Relaxed structures from a DFT study of Mo(NtBu)2(NMe2)2 adsorbed on bare Cu(111)

They can include metastable forms and reference structures, such as a clean host or a free molecule. Learned potentials proposed many of the starting structures, and made any amorphous part.

A slab (C12Cu108H30MoN4), relaxed in vdW-DF2 with the first 54 atoms held:
155
Lattice="13.7917 0 0 -6.8958 11.9439 0 0 0 31.629" pbc="T T F"
Cu 3.065 0 5.271
Cu 7.662 0 5.271
Cu 12.259 0 5.271
Cu 0.766 1.327 5.271
Cu 5.363 1.327 5.271
Cu 9.961 1.327 5.271
Cu -1.533 2.655 5.271
Cu 3.065 2.655 5.271
Cu 7.662 2.655 5.271
Cu 0.767 3.981 5.271
Cu 5.363 3.981 5.271
Cu 9.961 3.981 5.271
Cu -1.533 5.308 5.271
Cu 3.065 5.308 5.271
Cu 7.662 5.308 5.271
Cu -3.831 6.636 5.271
Cu 0.766 6.636 5.271
Cu 5.363 6.636 5.271
Cu -1.533 7.963 5.271
Cu 3.065 7.963 5.271
Cu 7.662 7.963 5.271
Cu -3.831 9.289 5.271
Cu 0.767 9.289 5.271
Cu 5.363 9.289 5.271
Cu -6.13 10.617 5.271
Cu -1.533 10.617 5.271
Cu 3.065 10.617 5.271
Cu 1.533 0 7.439
Cu 6.13 0 7.439
Cu 10.726 0 7.439
Cu -0.766 1.327 7.439
Cu 3.831 1.327 7.439
Cu 8.428 1.327 7.439
Cu 1.533 2.655 7.439
Cu 6.13 2.655 7.439
Cu 10.726 2.655 7.439
Cu -0.766 3.981 7.439
Cu 3.831 3.981 7.439
Cu 8.428 3.981 7.439
Cu -3.065 5.308 7.439
Cu 1.533 5.308 7.439
Cu 6.13 5.308 7.439
Cu -0.767 6.636 7.439
Cu 3.831 6.636 7.439
Cu 8.428 6.636 7.439
Cu -3.065 7.963 7.439
Cu 1.533 7.963 7.439
Cu 6.13 7.963 7.439
Cu -5.363 9.289 7.439
Cu -0.767 9.289 7.439
Cu 3.831 9.289 7.439
Cu -3.065 10.617 7.439
Cu 1.533 10.617 7.439
Cu 6.13 10.617 7.439
Cu 2.283 1.299 9.589
Cu 6.877 1.297 9.586
Cu 11.476 1.297 9.588
Cu -0.015 2.624 9.587
Cu 4.581 2.625 9.588
Cu 9.177 2.625 9.583
Cu 6.88 3.949 9.581
Cu 2.285 3.953 9.587
Cu 11.48 3.955 9.586
Cu -0.02 5.278 9.584
Cu 4.583 5.279 9.587
Cu 9.187 5.292 9.604
Cu -2.32 6.611 9.622
Cu 2.286 6.608 9.582
Cu 6.879 6.609 9.581
Cu -0.025 7.933 9.593
Cu 4.585 7.936 9.585
Cu 9.185 7.926 9.606
Cu -2.312 9.256 9.596
Cu 2.287 9.261 9.582
Cu 6.881 9.266 9.584
Cu -4.613 10.589 9.586
Cu -0.017 10.591 9.582
Cu 4.583 10.589 9.588
Cu -2.318 11.917 9.586
Cu 2.283 11.915 9.588
Cu 6.88 11.916 9.588
Cu 0.744 1.282 11.749
Cu 7.637 2.607 11.741
Cu 12.237 2.607 11.742
Cu 0.747 3.935 11.741
Cu 5.336 3.936 11.749
Cu 9.942 3.926 11.723
Cu 3.044 5.265 11.749
Cu 7.623 5.261 11.715
Cu 0.749 6.585 11.72
Cu 5.336 6.593 11.748
Cu 3.047 7.919 11.739
Cu 7.627 7.924 11.728
Cu -3.857 9.258 11.74
Cu 0.754 9.257 11.716
Cu -1.554 10.584 11.738
Cu 3.046 10.576 11.749
Cu 0.744 11.904 11.749
Cu 5.339 1.286 11.752
Cu 9.937 1.281 11.75
Cu 3.042 2.61 11.75
Cu -1.55 5.26 11.76
Cu 9.941 6.595 11.843
Cu -1.555 7.926 11.794
Cu 5.338 9.249 11.75
Cu 7.638 10.576 11.751
Cu -3.856 11.903 11.754
Cu 5.341 11.901 11.751
H 8.054 5.15 14.37
H 0.719 8.84 14.35
H 12.163 2.783 14.544
H 0.642 4.035 14.508
H 7.832 7.564 14.46
H -1.227 10.285 14.609
H 9.613 4.38 14.734
H 0.598 7.11 14.735
N 9.604 6.491 14.933
C 8.932 5.178 15.031
C 0.299 8.108 15.054
N -1.172 8.219 15.088
H -4.662 8.558 15.121
C 8.644 7.582 15.201
C -1.587 9.603 15.391
H -2.675 9.688 15.422
C -1.569 2.763 15.636
C 0.656 3.995 15.6
N -1.463 5.205 15.673
Mo -2.355 6.743 15.822
H 12.726 1.839 15.935
H 1.181 3.085 15.903
H 11.205 2.751 16.035
H 1.213 4.86 15.968
H 0.738 8.313 16.043
H 8.579 4.98 16.056
C -0.791 3.998 16.162
H 8.197 7.494 16.203
H -1.184 9.942 16.358
N -2.715 7.19 17.508
C -0.755 3.982 17.709
H -0.253 3.079 18.064
H -1.768 3.999 18.116
H -0.215 4.852 18.088
H -4.64 8.722 18.606
H -3.095 9.585 18.68
C -2.912 7.42 18.931
H 9.077 6.188 19.017
C -3.672 8.764 19.109
H -0.93 8.301 19.195
H 10.564 5.307 19.404
C 10.041 6.257 19.526
H -0.987 6.561 19.52
C -1.53 7.501 19.633
H -3.838 8.971 20.17
H 9.861 6.422 20.592
H -1.656 7.704 20.7
